Relaxed structures from a DFT study of atomic O adsorbed on hydroxylated β-Ga2O3(010), with 5.8 terminal OH and 5.8 bridging OH per nm²

They can include metastable forms and reference structures, such as a clean host or a free molecule. Learned potentials proposed many of the starting structures, and made any amorphous part.

A slab (Ga48H32O89), relaxed in r2SCAN+rVV10 with the first 64 atoms held:
169
Lattice="11.595 0 0 -2.9132 11.8541 0 0 0 29" pbc="T T F"
H 0.086 2.013 5
H 5.877 2.017 5.003
H 3.481 5.823 5.08
H 9.279 5.826 5.08
H 0.776 6.104 5.14
H 6.575 6.106 5.142
H 3.143 9.469 5.338
H 8.938 9.467 5.337
O 2.661 6.245 5.365
O 8.458 6.245 5.366
O -0.102 5.953 5.536
O 5.697 5.956 5.538
O 2.764 10.25 5.752
O 8.56 10.249 5.751
O -0.211 1.915 5.909
O 5.583 1.913 5.912
H -0.789 7.461 6.334
H 5.008 7.463 6.335
H 4.661 0.448 6.402
H 10.461 0.448 6.402
H -1.98 11.414 6.382
H 3.818 11.414 6.382
H 4.384 3.201 6.571
H 10.173 3.206 6.567
Ga 0.117 4.928 7.009
Ga 5.914 4.929 7.009
Ga 2.827 6.977 6.999
Ga 8.624 6.977 7
O 1.466 0.061 7.066
O 7.263 0.061 7.067
O -1.32 7.886 7.054
O 4.476 7.888 7.054
O 1.3 11.826 7.138
O 7.098 11.827 7.137
O 1.547 3.789 7.156
O 7.344 3.789 7.156
O 4.306 3.982 7.152
O 10.102 3.982 7.155
O 1.374 8.075 7.207
O 7.172 8.075 7.207
Ga 1.709 9.922 7.244
Ga 7.506 9.922 7.244
Ga 1.116 1.959 7.26
Ga 6.912 1.959 7.261
Ga 2.921 4.041 8.534
Ga 8.717 4.042 8.535
Ga 4.236 1.048 8.644
Ga 10.034 1.049 8.644
O 2.686 2.036 8.598
O 8.483 2.036 8.598
O 0.06 5.902 8.586
O 5.857 5.903 8.587
O 2.857 5.961 8.554
O 8.654 5.961 8.554
Ga -0.029 7.827 8.558
Ga 5.768 7.827 8.558
O 0.17 9.835 8.603
O 5.967 9.835 8.604
Ga -1.381 10.825 8.586
Ga 4.416 10.825 8.587
O 2.834 9.941 8.747
O 8.632 9.941 8.747
O 0.025 1.931 8.768
O 5.823 1.93 8.769
O 4.149 3.981 10.045
O 4.508 7.879 10.038
O 1.537 3.854 10.13
O 7.342 3.851 10.124
O 9.945 3.984 10.05
Ga -0.039 4.848 10.075
Ga 5.763 4.836 10.066
Ga 2.895 7.009 10.072
Ga 8.703 7.001 10.08
O -1.28 7.875 10.08
O 1.324 8.012 10.142
O 7.133 8.011 10.138
O 4.269 0.039 10.181
O 10.083 0.043 10.188
Ga 1.33 1.87 10.214
Ga 7.136 1.867 10.211
Ga 1.541 9.982 10.192
Ga 7.352 9.987 10.214
O -1.404 11.809 10.16
O 4.404 11.813 10.153
O 8.57 2.047 11.644
O 2.774 2.058 11.639
Ga 8.769 4.042 11.561
Ga 2.979 4.055 11.554
O 0.035 5.892 11.595
O 5.858 5.898 11.565
O 2.807 5.973 11.594
O 8.635 5.972 11.608
Ga -0.124 7.812 11.637
Ga 5.676 7.809 11.562
O 5.898 9.796 11.645
Ga 4.352 1.073 11.716
Ga 10.15 1.066 11.729
O 0.169 1.929 11.735
O 5.968 1.92 11.718
O 0.089 9.798 11.666
O 2.727 9.921 11.699
Ga -1.48 10.808 11.715
Ga 4.332 10.809 11.703
O 8.513 9.921 11.756
O 4.284 4.005 12.987
O 10.072 3.967 12.999
O 4.392 7.837 13.009
O 1.645 3.898 13.148
O 7.416 3.886 13.132
Ga 0.068 4.836 13.08
Ga 5.873 4.886 13.084
Ga 2.786 6.988 13.135
O 4.294 0.035 13.228
Ga 1.42 1.902 13.233
Ga 7.185 1.881 13.239
Ga 8.599 6.947 13.168
O -1.377 7.816 13.175
O 7.049 7.946 13.171
O 1.212 7.951 13.177
Ga 1.488 9.96 13.161
Ga 7.229 9.954 13.229
O 10.069 0.031 13.252
O -1.446 11.836 13.256
O 4.349 11.807 13.263
Ga 3.21 3.984 14.505
Ga 8.972 3.967 14.506
Ga 5.493 7.852 14.529
O 0.01 1.947 14.622
O 5.795 1.973 14.599
O 2.775 2.149 14.61
O 8.544 2.143 14.619
O 5.866 5.946 14.599
O 5.839 9.702 14.585
O 2.791 9.776 14.605
O 0.07 10.024 14.559
O 0.105 5.76 14.692
O 8.575 5.819 14.653
O 2.845 5.891 14.659
Ga -0.338 7.591 14.731
Ga 4.206 0.997 14.818
Ga 9.978 1.027 14.817
O 8.523 9.892 14.763
Ga 4.367 10.784 14.814
Ga -1.535 10.95 14.871
H 5.762 2.728 15.212
H 0.068 2.625 15.311
H 5.426 5.472 15.341
H -0.425 5.214 15.352
H 9.067 6.345 15.402
H 3.351 6.378 15.363
H 2.247 9.686 15.409
H 7.947 10.243 15.48
O 0.375 9.057 15.629
O 4.504 4.045 15.87
O 10.257 3.987 15.905
O 4.473 7.535 16.041
O -1.591 7.202 16.099
O 10.167 0.007 16.295
O 4.463 0.162 16.381
O 4.452 11.469 16.466
O -1.349 11.65 16.499
H -1.889 7.986 16.568
H 4.242 8.304 16.568
H 6.377 11.721 16.694
H 3.588 11.823 16.728
H 0.704 0.079 16.838
H 4.202 3.903 16.771
H 9.928 4.222 16.777
H 0.7 11.779 16.781

A slab (Ga48H32O89), relaxed in r2SCAN+rVV10 with the first 64 atoms held:
169
Lattice="11.595 0 0 -2.9132 11.8541 0 0 0 29" pbc="T T F"
H 0.086 2.013 5
H 5.877 2.017 5.003
H 3.481 5.823 5.08
H 9.279 5.826 5.08
H 0.776 6.104 5.14
H 6.575 6.106 5.142
H 3.143 9.469 5.338
H 8.938 9.467 5.337
O 2.661 6.245 5.365
O 8.458 6.245 5.366
O -0.102 5.953 5.536
O 5.697 5.956 5.538
O 2.764 10.25 5.752
O 8.56 10.249 5.751
O -0.211 1.915 5.909
O 5.583 1.913 5.912
H -0.789 7.461 6.334
H 5.008 7.463 6.335
H 4.661 0.448 6.402
H 10.461 0.448 6.402
H -1.98 11.414 6.382
H 3.818 11.414 6.382
H 4.384 3.201 6.571
H 10.173 3.206 6.567
Ga 0.117 4.928 7.009
Ga 5.914 4.929 7.009
Ga 2.827 6.977 6.999
Ga 8.624 6.977 7
O 1.466 0.061 7.066
O 7.263 0.061 7.067
O -1.32 7.886 7.054
O 4.476 7.888 7.054
O 1.3 11.826 7.138
O 7.098 11.827 7.137
O 1.547 3.789 7.156
O 7.344 3.789 7.156
O 4.306 3.982 7.152
O 10.102 3.982 7.155
O 1.374 8.075 7.207
O 7.172 8.075 7.207
Ga 1.709 9.922 7.244
Ga 7.506 9.922 7.244
Ga 1.116 1.959 7.26
Ga 6.912 1.959 7.261
Ga 2.921 4.041 8.534
Ga 8.717 4.042 8.535
Ga 4.236 1.048 8.644
Ga 10.034 1.049 8.644
O 2.686 2.036 8.598
O 8.483 2.036 8.598
O 0.06 5.902 8.586
O 5.857 5.903 8.587
O 2.857 5.961 8.554
O 8.654 5.961 8.554
Ga -0.029 7.827 8.558
Ga 5.768 7.827 8.558
O 0.17 9.835 8.603
O 5.967 9.835 8.604
Ga -1.381 10.825 8.586
Ga 4.416 10.825 8.587
O 2.834 9.941 8.747
O 8.632 9.941 8.747
O 0.025 1.931 8.768
O 5.823 1.93 8.769
O 4.152 3.985 10.049
O 9.947 3.979 10.047
O -1.289 7.888 10.04
O 4.508 7.873 10.044
O 1.543 3.85 10.133
O 7.339 3.85 10.129
Ga -0.035 4.838 10.068
Ga 5.764 4.847 10.08
Ga 2.897 7.002 10.072
Ga 8.702 7.007 10.069
O 1.332 8.017 10.138
O 7.128 8.007 10.141
O 10.074 0.045 10.186
O 4.275 0.053 10.194
Ga 1.332 1.869 10.218
Ga 7.123 1.869 10.212
Ga 1.547 9.997 10.213
Ga 7.345 9.988 10.213
O -1.405 11.813 10.155
O 4.398 11.814 10.154
Ga 2.987 4.044 11.562
Ga 8.776 4.052 11.557
O 0.047 5.907 11.565
O 5.843 5.885 11.602
O 2.814 5.964 11.594
O 8.617 5.968 11.587
Ga -0.12 7.826 11.566
Ga 5.678 7.805 11.569
O 0.092 9.81 11.649
O 5.896 9.79 11.644
Ga 4.349 1.061 11.748
Ga 10.156 1.061 11.728
O 0.173 1.924 11.739
O 5.965 1.931 11.736
O 2.773 2.061 11.65
O 8.577 2.057 11.65
O 2.702 9.948 11.747
O 8.502 9.933 11.748
Ga -1.483 10.808 11.707
Ga 4.326 10.797 11.699
O 4.265 3.992 13.023
O 10.088 4.006 12.996
O -1.415 7.849 13.018
O 4.393 7.858 13.018
O 7.448 3.916 13.148
Ga 0.072 4.902 13.084
Ga 5.861 4.852 13.122
Ga 2.802 6.984 13.126
Ga 8.599 6.956 13.136
Ga 1.413 1.884 13.248
Ga 7.233 1.884 13.211
O 1.62 3.912 13.172
O 7.042 7.938 13.181
O 1.24 7.958 13.153
Ga 1.44 9.986 13.237
Ga 7.243 9.961 13.238
O 4.388 11.817 13.238
O 10.069 0.036 13.253
O 4.28 0.064 13.292
O -1.44 11.821 13.254
Ga 3.131 4.002 14.515
Ga 9.001 3.997 14.506
Ga 5.505 7.847 14.533
Ga -0.295 7.857 14.526
O 0.024 1.961 14.644
O 5.871 2.026 14.607
O 2.78 2.149 14.602
O 8.571 2.164 14.634
O 5.879 5.919 14.644
O 0.107 5.958 14.608
O 0.045 9.702 14.588
O 5.844 9.702 14.589
O 2.862 5.924 14.655
O 8.649 5.889 14.676
O 2.747 9.879 14.732
O 8.542 9.908 14.748
Ga 10.006 1.029 14.817
Ga -1.396 10.814 14.808
Ga 4.389 10.8 14.787
Ga 4.25 1.097 14.873
H -0.04 2.746 15.218
H -0.348 5.472 15.335
H 5.425 5.493 15.399
H 3.36 6.421 15.364
H 9.187 6.397 15.354
H 2.213 10.311 15.443
H 6.331 2.117 15.452
H 8.004 10.321 15.465
O 10.325 4.038 15.858
O -1.359 7.52 16.011
O 4.461 7.539 16.028
O 4.095 4.212 16.12
O 10.209 -0.001 16.286
O 1.569 11.821 16.276
H -1.756 8.298 16.414
H 4.089 8.324 16.439
O -1.211 11.559 16.435
O 4.486 11.644 16.378
H 0.887 0.131 16.725
O 4.501 2.924 16.672
H 0.694 11.657 16.671
H 6.426 11.705 16.693
H 3.6 11.78 16.744
H 10.026 4.03 16.771
H 3.88 2.831 17.407
